Relaxed structures from a DFT study of Ni at the Σ9 (114)[1-10] symmetric tilt grain boundary in bcc W

They can include metastable forms and reference structures, such as a clean host or a free molecule. Learned potentials proposed many of the starting structures, and made any amorphous part.

A periodic cell (NiW135), relaxed in r2SCAN with the first 16 atoms held:
136
Lattice="8.9633 0 0 0 9.507 0 0 0 26.0919" pbc="T T T"
W 3.361 2.418 0.053
W 7.843 2.418 0.053
W 1.12 7.172 0.053
W 5.602 7.172 0.053
W 1.12 4.507 0.353
W 5.602 4.507 0.353
W 3.361 9.26 0.353
W 7.843 9.26 0.353
W 1.12 1.887 1.449
W 5.602 1.887 1.449
W 3.361 6.64 1.449
W 7.843 6.64 1.449
W 1.12 1.801 24.786
W 5.602 1.801 24.786
W 3.361 6.554 24.786
W 7.843 6.554 24.786
W 3.36 4.04 2.128
W 7.843 4.04 2.127
W 1.119 8.793 2.128
W 5.602 8.793 2.128
W 3.36 1.348 2.872
W 7.842 1.348 2.872
W 1.121 6.102 2.875
W 5.6 6.102 2.873
W 1.119 3.478 3.618
W 5.601 3.478 3.618
W 3.361 8.233 3.619
W 7.842 8.232 3.616
W 1.121 0.818 4.382
W 5.6 0.818 4.382
W 3.36 5.572 4.381
W 7.842 5.572 4.378
W 3.361 2.942 5.115
W 7.842 2.939 5.111
W 1.121 7.695 5.112
W 5.6 7.695 5.111
W 3.361 0.304 5.864
W 7.842 0.303 5.862
W 1.12 5.055 5.866
W 5.602 5.055 5.866
W 1.123 2.414 6.622
W 5.599 2.414 6.622
W 3.361 7.171 6.62
W 7.843 7.171 6.616
W 3.36 4.522 7.376
W 7.842 4.522 7.357
W 1.122 9.282 7.374
W 5.599 9.282 7.374
W 3.36 1.893 8.125
W 7.842 1.892 8.11
W 1.119 6.642 8.103
W 5.602 6.643 8.103
W 3.361 8.768 8.849
W 7.843 8.767 8.838
W 1.121 4.005 8.856
W 5.601 4.005 8.855
W 1.13 1.346 9.637
W 5.592 1.347 9.637
W 3.361 6.096 9.615
W 7.842 6.104 9.604
W 3.361 3.473 10.419
W 7.843 3.492 10.358
W 1.121 8.237 10.369
W 5.599 8.237 10.37
W 7.842 0.774 11.047
W 3.358 0.82 11.135
W 1.126 5.526 11.059
W 5.596 5.525 11.057
W 7.843 7.703 11.748
W 1.136 2.953 11.788
W 5.586 2.952 11.787
W 3.361 7.728 11.76
Ni 3.365 2.322 13.101
W 7.844 2.367 13.101
W 1.138 7.091 13.106
W 5.586 7.091 13.105
W 3.359 4.993 13.196
W 1.218 0.323 13.338
W 5.51 0.322 13.348
W 7.845 5.035 13.434
W 1.154 2.856 14.444
W 5.573 2.855 14.445
W 3.363 7.642 14.493
W 7.845 7.642 14.468
W 3.362 0.75 15.068
W 7.844 0.733 15.139
W 1.129 5.466 15.135
W 5.597 5.466 15.134
W 3.364 3.412 15.823
W 7.845 3.415 15.891
W 1.128 8.179 15.877
W 5.598 8.18 15.877
W 1.13 1.282 16.614
W 5.596 1.282 16.614
W 3.363 6.028 16.627
W 7.845 6.037 16.622
W 1.122 3.934 17.376
W 5.603 3.934 17.376
W 3.363 8.691 17.398
W 7.844 8.694 17.391
W 3.363 1.816 18.098
W 7.845 1.815 18.113
W 1.122 6.564 18.118
W 5.604 6.564 18.118
W 3.362 4.448 18.856
W 7.844 4.451 18.873
W 1.122 9.209 18.862
W 5.603 9.209 18.862
W 1.122 2.34 19.621
W 5.601 2.34 19.621
W 3.362 7.092 19.623
W 7.844 7.095 19.622
W 3.362 0.229 20.374
W 7.844 0.23 20.374
W 1.119 4.981 20.369
W 5.604 4.981 20.369
W 3.362 2.861 21.106
W 7.843 2.858 21.108
W 1.12 7.613 21.11
W 5.603 7.613 21.11
W 1.121 0.738 21.851
W 5.603 0.737 21.851
W 3.362 5.492 21.851
W 7.843 5.491 21.853
W 1.12 3.399 22.622
W 5.604 3.398 22.622
W 3.361 8.152 22.619
W 7.843 8.151 22.621
W 3.361 1.265 23.389
W 7.843 1.265 23.391
W 1.121 6.019 23.387
W 5.6 6.019 23.387
W 3.362 3.974 24.061
W 7.844 3.973 24.06
W 1.122 8.726 24.06
W 5.602 8.727 24.061

A periodic cell (NiW136), relaxed in r2SCAN with the first 16 atoms held:
137
Lattice="8.9633 0 0 0 9.507 0 0 0 26.0919" pbc="T T T"
W 3.361 2.418 0.053
W 7.843 2.418 0.053
W 1.12 7.172 0.053
W 5.602 7.172 0.053
W 1.12 4.507 0.353
W 5.602 4.507 0.353
W 3.361 9.26 0.353
W 7.843 9.26 0.353
W 1.12 1.887 1.449
W 5.602 1.887 1.449
W 3.361 6.64 1.449
W 7.843 6.64 1.449
W 1.12 1.801 24.786
W 5.602 1.801 24.786
W 3.361 6.554 24.786
W 7.843 6.554 24.786
W 3.36 4.041 2.108
W 7.841 4.042 2.108
W 1.119 8.795 2.111
W 5.601 8.794 2.11
W 3.358 1.344 2.854
W 7.841 1.345 2.856
W 1.119 6.099 2.854
W 5.6 6.099 2.853
W 1.118 3.478 3.595
W 5.599 3.477 3.592
W 3.359 8.231 3.594
W 7.841 8.23 3.595
W 1.117 0.815 4.354
W 5.599 0.814 4.353
W 3.358 5.569 4.354
W 7.84 5.568 4.355
W 3.356 2.938 5.074
W 7.839 2.939 5.075
W 1.118 7.692 5.081
W 5.599 7.691 5.077
W 3.357 0.299 5.828
W 7.841 0.298 5.828
W 1.115 5.052 5.828
W 5.599 5.051 5.825
W 1.114 2.412 6.578
W 5.6 2.412 6.571
W 3.356 7.163 6.575
W 7.842 7.164 6.578
W 3.352 4.517 7.321
W 7.842 4.52 7.327
W 1.115 9.274 7.324
W 5.597 9.271 7.316
W 3.352 1.89 8.044
W 7.835 1.889 8.046
W 1.117 6.642 8.067
W 5.6 6.635 8.052
W 1.114 4.007 8.803
W 5.593 4.007 8.792
W 7.836 8.748 8.794
W 3.357 8.752 8.796
W 5.589 1.357 9.54
W 3.356 6.082 9.544
W 1.108 1.347 9.566
W 7.844 6.084 9.554
W 3.35 3.475 10.326
W 7.833 3.482 10.328
W 1.116 8.227 10.338
W 5.601 8.22 10.306
W 3.39 0.794 10.94
W 7.766 0.801 10.961
W 1.124 5.529 11.032
W 5.601 5.508 10.992
W 1.111 2.953 11.733
W 5.57 2.959 11.724
W 3.412 7.614 11.688
W 7.826 7.656 11.713
W 0.275 0.204 13.107
W 3.367 2.353 13.112
W 7.826 2.414 13.108
W 1.162 7.132 13.101
W 5.61 7.061 13.088
Ni 2.563 9.456 13.116
W 5.722 0.21 13.342
W 3.362 5.006 13.409
W 7.855 5.074 13.443
W 1.123 2.876 14.516
W 5.581 2.896 14.506
W 3.409 7.594 14.533
W 7.838 7.623 14.523
W 1.128 5.477 15.165
W 5.606 5.473 15.198
W 3.398 0.754 15.281
W 7.786 0.761 15.261
W 3.358 3.412 15.939
W 7.846 3.426 15.93
W 1.128 8.189 15.906
W 5.609 8.164 15.936
W 1.118 1.291 16.691
W 5.601 1.297 16.694
W 3.363 6.027 16.68
W 7.85 6.031 16.678
W 1.12 3.946 17.436
W 5.602 3.945 17.438
W 3.365 8.691 17.442
W 7.846 8.685 17.449
W 3.36 1.827 18.19
W 7.842 1.827 18.185
W 1.125 6.576 18.152
W 5.605 6.57 18.168
W 3.36 4.459 18.917
W 7.848 4.462 18.91
W 1.122 9.211 18.912
W 5.603 9.209 18.917
W 1.119 2.347 19.666
W 5.606 2.348 19.67
W 3.36 7.097 19.665
W 7.846 7.098 19.663
W 3.362 0.234 20.413
W 7.845 0.233 20.414
W 1.119 4.987 20.407
W 5.603 4.987 20.407
W 7.842 2.867 21.15
W 1.122 7.616 21.143
W 5.604 7.617 21.145
W 3.362 2.867 21.15
W 1.121 0.742 21.88
W 5.603 0.741 21.881
W 3.363 5.497 21.881
W 7.844 5.495 21.88
W 1.121 3.405 22.648
W 3.362 8.157 22.647
W 7.843 8.157 22.646
W 5.602 3.404 22.65
W 3.36 1.265 23.41
W 7.843 1.267 23.409
W 1.121 6.022 23.404
W 5.602 6.021 23.406
W 3.361 3.979 24.082
W 7.844 3.98 24.083
W 1.12 8.73 24.079
W 5.603 8.73 24.079

A periodic cell (NiW135), relaxed in r2SCAN with the first 16 atoms held:
136
Lattice="8.9633 0 0 0 9.507 0 0 0 26.0919" pbc="T T T"
W 3.361 2.418 0.053
W 7.843 2.418 0.053
W 1.12 7.172 0.053
W 5.602 7.172 0.053
W 1.12 4.507 0.353
W 5.602 4.507 0.353
W 3.361 9.26 0.353
W 7.843 9.26 0.353
W 1.12 1.887 1.449
W 5.602 1.887 1.449
W 3.361 6.64 1.449
W 7.843 6.64 1.449
W 1.12 1.801 24.786
W 5.602 1.801 24.786
W 3.361 6.554 24.786
W 7.843 6.554 24.786
W 3.361 4.033 2.125
W 7.842 4.033 2.125
W 1.12 8.787 2.127
W 5.601 8.787 2.127
W 3.36 1.337 2.869
W 7.842 1.337 2.869
W 1.12 6.089 2.871
W 5.601 6.09 2.868
W 1.119 3.466 3.616
W 5.601 3.465 3.615
W 3.36 8.217 3.613
W 7.842 8.217 3.613
W 1.119 0.799 4.378
W 5.601 0.801 4.375
W 3.36 5.553 4.379
W 7.842 5.554 4.379
W 3.361 2.92 5.106
W 7.842 2.92 5.106
W 1.12 7.667 5.11
W 5.601 7.674 5.107
W 3.361 0.278 5.857
W 7.842 0.278 5.857
W 1.12 5.023 5.87
W 5.601 5.033 5.856
W 1.12 2.389 6.61
W 5.601 2.389 6.612
W 3.358 7.136 6.613
W 7.845 7.137 6.612
W 3.357 4.492 7.371
W 7.846 4.492 7.371
W 1.119 9.238 7.359
W 5.601 9.246 7.358
W 3.358 1.854 8.096
W 7.844 1.853 8.096
W 1.12 6.59 8.12
W 5.601 6.61 8.095
W 5.601 3.985 8.824
W 3.363 8.727 8.835
W 7.841 8.727 8.835
W 1.12 3.941 8.889
W 1.119 1.283 9.565
W 5.601 1.324 9.604
W 3.344 6.055 9.62
W 7.858 6.055 9.619
W 3.353 3.448 10.393
W 7.849 3.45 10.393
W 1.119 8.184 10.362
W 5.601 8.218 10.357
W 3.333 0.752 11.043
W 7.869 0.752 11.042
W 5.602 5.504 11.033
W 1.12 5.369 11.145
Ni 1.12 2.604 11.638
W 5.601 2.925 11.737
W 3.361 7.663 11.734
W 7.842 7.664 11.734
W 3.305 2.449 13.034
W 7.9 2.449 13.033
W 1.12 7.096 13.091
W 5.602 7.146 13.08
W 1.123 0.296 13.291
W 5.603 0.346 13.427
W 3.424 5.087 13.446
W 7.782 5.087 13.444
W 1.121 2.972 14.382
W 5.604 2.925 14.471
W 3.354 7.688 14.482
W 7.852 7.689 14.482
W 3.351 0.799 15.088
W 7.856 0.799 15.088
W 1.121 5.527 15.152
W 5.604 5.533 15.157
W 3.353 3.464 15.875
W 7.854 3.464 15.875
W 1.122 8.225 15.887
W 5.603 8.235 15.879
W 1.122 1.336 16.599
W 5.603 1.335 16.621
W 3.363 6.088 16.639
W 7.844 6.089 16.639
W 1.121 3.981 17.376
W 5.603 3.981 17.396
W 3.361 8.745 17.39
W 7.845 8.745 17.39
W 3.358 1.856 18.105
W 7.848 1.856 18.105
W 1.121 6.61 18.123
W 5.603 6.61 18.124
W 3.36 4.49 18.872
W 7.845 4.49 18.872
W 1.121 9.248 18.866
W 5.603 9.25 18.865
W 1.12 2.372 19.621
W 5.602 2.374 19.625
W 3.362 7.13 19.628
W 7.842 7.13 19.628
W 3.362 0.26 20.375
W 7.842 0.26 20.375
W 1.121 5.012 20.372
W 5.602 5.013 20.378
W 3.361 2.885 21.108
W 7.843 2.885 21.108
W 1.12 7.641 21.111
W 5.602 7.64 21.112
W 1.121 0.759 21.853
W 5.602 0.76 21.854
W 3.362 5.513 21.855
W 7.843 5.513 21.855
W 1.121 3.416 22.625
W 5.602 3.415 22.625
W 3.361 8.169 22.626
W 7.843 8.17 22.626
W 3.36 1.278 23.39
W 7.843 1.278 23.39
W 1.12 6.033 23.387
W 5.602 6.031 23.388
W 3.361 3.98 24.062
W 7.844 3.98 24.062
W 1.121 8.734 24.064
W 5.602 8.734 24.063

A periodic cell (NiW136), relaxed in r2SCAN with the first 16 atoms held:
137
Lattice="8.9633 0 0 0 9.507 0 0 0 26.0919" pbc="T T T"
W 3.361 2.418 0.053
W 7.843 2.418 0.053
W 1.12 7.172 0.053
W 5.602 7.172 0.053
W 1.12 4.507 0.353
W 5.602 4.507 0.353
W 3.361 9.26 0.353
W 7.843 9.26 0.353
W 1.12 1.887 1.449
W 5.602 1.887 1.449
W 3.361 6.64 1.449
W 7.843 6.64 1.449
W 1.12 1.801 24.786
W 5.602 1.801 24.786
W 3.361 6.554 24.786
W 7.843 6.554 24.786
W 3.361 4.043 2.106
W 7.842 4.043 2.106
W 1.12 8.796 2.104
W 5.601 8.795 2.106
W 3.36 1.347 2.85
W 7.841 1.347 2.849
W 1.12 6.101 2.851
W 5.601 6.101 2.852
W 1.119 3.483 3.583
W 5.601 3.482 3.587
W 3.361 8.233 3.587
W 7.841 8.234 3.587
W 1.12 0.82 4.343
W 5.601 0.819 4.346
W 3.362 5.571 4.35
W 7.841 5.571 4.349
W 3.362 2.945 5.07
W 7.84 2.945 5.07
W 1.119 7.694 5.064
W 5.601 7.695 5.072
W 3.361 0.305 5.815
W 7.841 0.305 5.815
W 1.12 5.054 5.816
W 5.602 5.057 5.825
W 1.12 2.426 6.549
W 5.602 2.424 6.563
W 3.365 7.165 6.566
W 7.838 7.165 6.565
W 3.363 4.525 7.323
W 7.839 4.525 7.323
W 1.12 9.277 7.291
W 5.601 9.278 7.308
W 3.363 1.9 8.036
W 7.839 1.9 8.036
W 1.12 6.62 8.02
W 5.601 6.644 8.059
W 1.12 4.012 8.798
W 5.601 4.019 8.803
W 3.367 8.762 8.774
W 7.836 8.763 8.775
W 1.12 1.383 9.467
W 5.601 1.367 9.524
W 3.372 6.095 9.571
W 7.83 6.096 9.57
W 1.12 8.126 10.182
W 3.361 3.491 10.333
W 7.842 3.491 10.332
W 5.601 8.227 10.328
W 3.421 0.813 10.945
W 7.781 0.813 10.944
W 1.12 5.546 11.029
W 5.602 5.537 11.023
W 5.602 2.944 11.738
W 1.12 2.951 11.733
W 3.365 7.735 11.718
W 7.838 7.735 11.719
Ni 1.116 0.291 11.807
W 3.354 2.324 13.102
W 7.85 2.322 13.102
W 5.602 7.113 13.1
W 1.12 7.175 13.105
W 3.337 5 13.395
W 7.87 4.999 13.391
W 5.603 0.242 13.455
W 1.122 0.223 14.006
W 1.121 2.898 14.538
W 5.603 2.876 14.496
W 3.369 7.62 14.529
W 7.836 7.621 14.53
W 1.122 5.484 15.165
W 5.604 5.472 15.176
W 3.396 0.736 15.25
W 7.811 0.736 15.251
W 3.365 3.419 15.94
W 7.842 3.419 15.939
W 5.604 8.158 15.946
W 1.123 8.129 16.031
W 5.603 1.29 16.7
W 3.365 6.028 16.676
W 7.842 6.028 16.676
W 1.122 1.306 16.777
W 5.603 3.942 17.433
W 1.121 3.938 17.451
W 3.374 8.685 17.469
W 7.832 8.684 17.469
W 3.369 1.819 18.187
W 7.837 1.818 18.187
W 1.122 6.552 18.188
W 5.603 6.563 18.168
W 3.363 4.453 18.917
W 7.842 4.453 18.916
W 1.121 9.206 18.944
W 5.603 9.206 18.931
W 5.602 2.346 19.677
W 1.121 2.351 19.695
W 3.364 7.088 19.678
W 7.841 7.089 19.678
W 3.362 0.231 20.422
W 7.842 0.231 20.423
W 1.121 4.983 20.421
W 5.603 4.983 20.415
W 3.362 2.863 21.155
W 7.843 2.863 21.154
W 1.121 7.612 21.159
W 5.602 7.614 21.151
W 1.121 0.74 21.893
W 5.603 0.741 21.889
W 3.363 5.493 21.886
W 7.842 5.493 21.886
W 1.121 3.405 22.659
W 5.602 3.404 22.654
W 3.362 8.155 22.655
W 7.843 8.155 22.656
W 3.361 1.266 23.412
W 7.842 1.267 23.411
W 1.12 6.017 23.413
W 5.602 6.018 23.412
W 3.363 3.978 24.087
W 7.842 3.977 24.086
W 1.121 8.731 24.085
W 5.603 8.73 24.083

A periodic cell (NiW136), relaxed in r2SCAN with the first 16 atoms held:
137
Lattice="8.9633 0 0 0 9.507 0 0 0 26.0919" pbc="T T T"
W 3.361 2.418 0.053
W 7.843 2.418 0.053
W 1.12 7.172 0.053
W 5.602 7.172 0.053
W 1.12 4.507 0.353
W 5.602 4.507 0.353
W 3.361 9.26 0.353
W 7.843 9.26 0.353
W 1.12 1.887 1.449
W 5.602 1.887 1.449
W 3.361 6.64 1.449
W 7.843 6.64 1.449
W 1.12 1.801 24.786
W 5.602 1.801 24.786
W 3.361 6.554 24.786
W 7.843 6.554 24.786
W 3.362 4.045 2.106
W 7.841 4.045 2.106
W 1.119 8.799 2.105
W 5.601 8.8 2.106
W 1.12 6.103 2.848
W 3.359 1.353 2.853
W 7.842 1.353 2.854
W 5.601 6.106 2.851
W 1.119 3.488 3.585
W 5.601 3.488 3.586
W 3.36 8.239 3.588
W 7.842 8.24 3.587
W 1.119 0.827 4.343
W 5.601 0.828 4.347
W 3.361 5.58 4.35
W 7.842 5.58 4.351
W 3.359 2.953 5.072
W 7.842 2.953 5.072
W 1.119 7.705 5.068
W 5.601 7.706 5.072
W 3.361 0.317 5.818
W 7.841 0.316 5.818
W 1.12 5.069 5.814
W 5.601 5.068 5.821
W 1.12 2.44 6.551
W 5.601 2.435 6.565
W 3.361 7.178 6.565
W 7.841 7.178 6.564
W 3.36 4.54 7.323
W 7.842 4.54 7.323
W 1.119 9.297 7.295
W 5.601 9.293 7.303
W 3.366 1.913 8.045
W 7.835 1.912 8.046
W 1.119 6.651 8.039
W 5.601 6.66 8.054
W 1.119 4.033 8.791
W 5.601 4.036 8.794
W 3.371 8.78 8.771
W 7.83 8.779 8.772
W 1.119 1.405 9.483
W 5.6 1.384 9.531
W 3.364 6.118 9.558
W 7.837 6.119 9.557
W 1.119 8.21 10.213
W 3.363 3.521 10.326
W 7.839 3.52 10.325
W 5.601 8.253 10.308
W 3.398 0.814 10.963
W 7.802 0.813 10.963
W 5.601 5.545 11.009
W 1.119 5.584 11.031
W 1.119 3.013 11.719
W 5.603 2.955 11.723
W 3.374 7.705 11.71
W 7.828 7.705 11.71
W 1.118 0.325 12.243
W 3.371 2.342 13.107
W 7.833 2.338 13.109
W 5.601 7.119 13.09
W 1.12 7.21 13.102
W 5.601 0.25 13.444
W 3.316 5.01 13.41
W 7.886 5.008 13.406
Ni 1.119 0.144 14.444
W 1.121 2.826 14.508
W 5.602 2.885 14.492
W 3.357 7.647 14.521
W 7.845 7.645 14.521
W 1.119 5.451 15.146
W 3.408 0.74 15.243
W 7.795 0.739 15.245
W 5.602 5.477 15.166
W 3.359 3.398 15.927
W 7.845 3.398 15.927
W 5.602 8.138 15.934
W 1.119 8.028 16.084
W 5.601 1.276 16.692
W 3.37 6.005 16.669
W 7.833 6.005 16.67
W 1.12 1.284 16.774
W 1.12 3.916 17.436
W 5.601 3.927 17.429
W 3.367 8.671 17.462
W 7.835 8.671 17.463
W 3.363 1.805 18.186
W 7.84 1.805 18.187
W 1.12 6.52 18.21
W 5.602 6.55 18.163
W 3.364 4.439 18.915
W 7.839 4.438 18.915
W 1.12 9.187 18.947
W 5.601 9.194 18.922
W 1.12 2.335 19.69
W 5.601 2.334 19.674
W 3.366 7.077 19.677
W 7.836 7.077 19.677
W 3.362 0.22 20.422
W 7.841 0.22 20.422
W 1.12 4.966 20.42
W 5.601 4.972 20.41
W 3.363 2.854 21.153
W 7.839 2.854 21.152
W 1.12 7.601 21.162
W 5.602 7.604 21.151
W 1.12 0.733 21.893
W 5.602 0.732 21.886
W 3.363 5.483 21.886
W 7.841 5.483 21.886
W 1.12 3.398 22.659
W 5.602 3.396 22.651
W 3.362 8.149 22.653
W 7.841 8.149 22.653
W 3.361 1.259 23.413
W 7.841 1.26 23.414
W 1.12 6.014 23.409
W 5.602 6.014 23.41
W 3.362 3.976 24.084
W 7.843 3.975 24.083
W 1.12 8.727 24.086
W 5.602 8.727 24.083

A periodic cell (NiW135), relaxed in r2SCAN with the first 16 atoms held:
136
Lattice="8.9633 0 0 0 9.507 0 0 0 26.0919" pbc="T T T"
W 3.361 2.418 0.053
W 7.843 2.418 0.053
W 1.12 7.172 0.053
W 5.602 7.172 0.053
W 1.12 4.507 0.353
W 5.602 4.507 0.353
W 3.361 9.26 0.353
W 7.843 9.26 0.353
W 1.12 1.887 1.449
W 5.602 1.887 1.449
W 3.361 6.64 1.449
W 7.843 6.64 1.449
W 1.12 1.801 24.786
W 5.602 1.801 24.786
W 3.361 6.554 24.786
W 7.843 6.554 24.786
W 3.361 4.042 2.126
W 7.843 4.042 2.126
W 1.12 8.796 2.125
W 5.601 8.797 2.125
W 3.359 1.353 2.873
W 7.843 1.353 2.873
W 1.119 6.106 2.871
W 5.601 6.106 2.871
W 1.12 3.484 3.617
W 5.601 3.484 3.614
W 3.36 8.239 3.614
W 7.842 8.239 3.614
W 1.119 0.827 4.38
W 5.601 0.827 4.378
W 3.36 5.58 4.378
W 7.843 5.58 4.379
W 3.359 2.95 5.111
W 7.843 2.95 5.112
W 1.12 7.706 5.11
W 5.601 7.705 5.108
W 3.36 0.315 5.862
W 7.843 0.315 5.861
W 1.12 5.066 5.862
W 5.601 5.067 5.856
W 1.12 2.427 6.622
W 5.602 2.428 6.616
W 3.36 7.181 6.614
W 7.843 7.181 6.614
W 3.358 4.537 7.367
W 7.844 4.537 7.368
W 1.119 9.296 7.367
W 5.601 9.294 7.36
W 3.357 1.907 8.113
W 7.845 1.908 8.113
W 1.12 6.659 8.102
W 5.601 6.659 8.098
W 5.601 4.027 8.838
W 3.361 8.787 8.842
W 7.843 8.787 8.842
W 1.12 4.024 8.864
W 1.119 1.374 9.644
W 5.601 1.372 9.608
W 3.361 6.119 9.606
W 7.841 6.119 9.607
W 3.349 3.505 10.387
W 7.853 3.504 10.388
W 1.12 8.249 10.355
W 5.601 8.266 10.359
W 5.601 5.543 11.046
W 3.355 0.812 11.082
W 7.847 0.813 11.082
W 1.12 5.559 11.063
W 5.602 2.961 11.748
W 3.361 7.725 11.745
W 7.842 7.726 11.745
W 1.121 3.009 11.868
W 1.121 0.31 12.994
W 1.121 7.12 13.125
W 5.602 7.129 13.093
W 3.342 2.374 13.15
W 7.863 2.374 13.151
W 5.603 0.3 13.414
W 3.396 5.042 13.366
W 7.809 5.041 13.365
W 5.602 2.883 14.49
W 3.358 7.636 14.487
W 7.848 7.636 14.487
Ni 1.12 2.606 14.592
W 1.12 5.387 15.058
W 3.328 0.728 15.162
W 7.875 0.728 15.162
W 5.602 5.489 15.157
W 3.352 3.408 15.857
W 7.852 3.408 15.858
W 1.121 8.162 15.894
W 5.603 8.176 15.891
W 5.602 1.28 16.63
W 3.35 6.019 16.616
W 7.855 6.019 16.617
W 1.12 1.253 16.668
W 1.121 3.902 17.334
W 5.602 3.933 17.403
W 3.364 8.681 17.398
W 7.839 8.681 17.398
W 3.356 1.807 18.123
W 7.848 1.807 18.122
W 1.121 6.542 18.102
W 5.603 6.558 18.123
W 3.358 4.442 18.864
W 7.845 4.443 18.864
W 1.121 9.189 18.877
W 5.602 9.199 18.873
W 1.119 2.332 19.629
W 5.602 2.333 19.627
W 3.36 7.081 19.626
W 7.843 7.082 19.626
W 3.362 0.221 20.378
W 7.841 0.22 20.378
W 1.12 4.967 20.36
W 5.602 4.976 20.376
W 3.362 2.855 21.113
W 7.842 2.854 21.112
W 1.12 7.601 21.111
W 5.602 7.606 21.113
W 1.121 0.732 21.854
W 5.602 0.733 21.857
W 3.362 5.486 21.853
W 7.843 5.486 21.853
W 1.121 3.397 22.623
W 5.602 3.394 22.62
W 3.361 8.147 22.625
W 7.842 8.147 22.625
W 3.361 1.262 23.39
W 7.842 1.262 23.391
W 1.12 6.014 23.385
W 5.602 6.013 23.391
W 3.362 3.971 24.062
W 7.842 3.971 24.062
W 1.12 8.724 24.061
W 5.602 8.725 24.062

A periodic cell (NiW135), relaxed in r2SCAN with the first 16 atoms held:
136
Lattice="8.9633 0 0 0 9.507 0 0 0 26.0919" pbc="T T T"
W 3.361 2.418 0.053
W 7.843 2.418 0.053
W 1.12 7.172 0.053
W 5.602 7.172 0.053
W 1.12 4.507 0.353
W 5.602 4.507 0.353
W 3.361 9.26 0.353
W 7.843 9.26 0.353
W 1.12 1.887 1.449
W 5.602 1.887 1.449
W 3.361 6.64 1.449
W 7.843 6.64 1.449
W 1.12 1.801 24.786
W 5.602 1.801 24.786
W 3.361 6.554 24.786
W 7.843 6.554 24.786
W 3.361 4.041 2.118
W 7.843 4.04 2.12
W 1.119 8.795 2.12
W 5.601 8.794 2.119
W 3.36 1.348 2.864
W 7.841 1.348 2.864
W 1.12 6.101 2.864
W 5.602 6.101 2.864
W 1.12 3.48 3.607
W 5.601 3.48 3.607
W 3.361 8.232 3.606
W 7.842 8.232 3.606
W 1.12 0.818 4.368
W 5.601 0.818 4.368
W 3.36 5.572 4.369
W 7.842 5.572 4.368
W 3.361 2.943 5.096
W 7.843 2.942 5.097
W 1.119 7.694 5.097
W 5.601 7.696 5.096
W 3.36 0.303 5.844
W 7.843 0.304 5.844
W 1.121 5.057 5.847
W 5.602 5.056 5.847
W 1.121 2.417 6.599
W 5.602 2.415 6.598
W 3.361 7.168 6.6
W 7.843 7.168 6.599
W 3.36 4.526 7.348
W 7.844 4.525 7.347
W 1.119 9.278 7.344
W 5.601 9.279 7.346
W 3.362 1.894 8.079
W 7.844 1.893 8.081
W 1.119 6.644 8.088
W 5.6 6.644 8.081
W 1.122 4.015 8.829
W 5.604 4.014 8.824
W 3.361 8.768 8.821
W 7.841 8.766 8.82
W 1.12 1.35 9.582
W 5.609 1.351 9.592
W 3.355 6.1 9.595
W 7.845 6.101 9.59
W 3.363 3.484 10.349
W 7.853 3.485 10.348
W 5.592 8.232 10.342
W 1.107 8.234 10.361
W 3.366 0.786 11.013
W 7.834 0.775 11.016
W 5.601 5.532 11.023
W 1.119 5.539 11.071
W 1.128 2.928 11.745
W 5.614 2.95 11.74
W 3.361 7.711 11.746
W 7.816 7.693 11.738
Ni 1.646 0.227 13.118
W 3.381 2.333 13.109
W 7.855 2.329 13.108
W 1.093 7.137 13.11
W 5.59 7.078 13.095
W 5.641 0.228 13.388
W 3.323 5.011 13.361
W 7.869 4.988 13.367
W 1.13 2.842 14.504
W 5.614 2.878 14.482
W 7.827 7.625 14.497
W 3.355 7.65 14.483
W 1.122 5.472 15.128
W 3.366 0.732 15.193
W 7.851 0.72 15.19
W 5.6 5.475 15.166
W 3.363 3.41 15.909
W 7.856 3.41 15.91
W 1.113 8.184 15.886
W 5.597 8.158 15.904
W 5.614 1.276 16.638
W 3.357 6.033 16.638
W 7.847 6.03 16.642
W 1.124 1.28 16.671
W 1.124 3.942 17.41
W 5.605 3.94 17.405
W 3.364 8.694 17.414
W 7.845 8.691 17.418
W 3.366 1.818 18.149
W 7.847 1.817 18.148
W 1.122 6.567 18.134
W 5.603 6.567 18.138
W 3.363 4.455 18.889
W 7.845 4.454 18.89
W 1.121 9.204 18.892
W 5.603 9.207 18.886
W 1.123 2.342 19.644
W 5.603 2.341 19.641
W 3.362 7.093 19.639
W 7.843 7.093 19.64
W 3.362 0.23 20.392
W 7.844 0.23 20.393
W 1.122 4.983 20.387
W 5.604 4.983 20.387
W 3.365 2.862 21.126
W 7.843 2.862 21.125
W 1.121 7.611 21.126
W 5.603 7.614 21.125
W 1.122 0.739 21.866
W 5.603 0.738 21.865
W 3.363 5.493 21.865
W 7.844 5.492 21.865
W 1.121 3.401 22.634
W 5.603 3.4 22.63
W 3.362 8.153 22.632
W 7.843 8.153 22.632
W 3.362 1.265 23.399
W 7.842 1.265 23.4
W 1.121 6.019 23.394
W 5.603 6.019 23.396
W 3.362 3.976 24.071
W 7.845 3.975 24.07
W 1.121 8.727 24.069
W 5.603 8.728 24.07
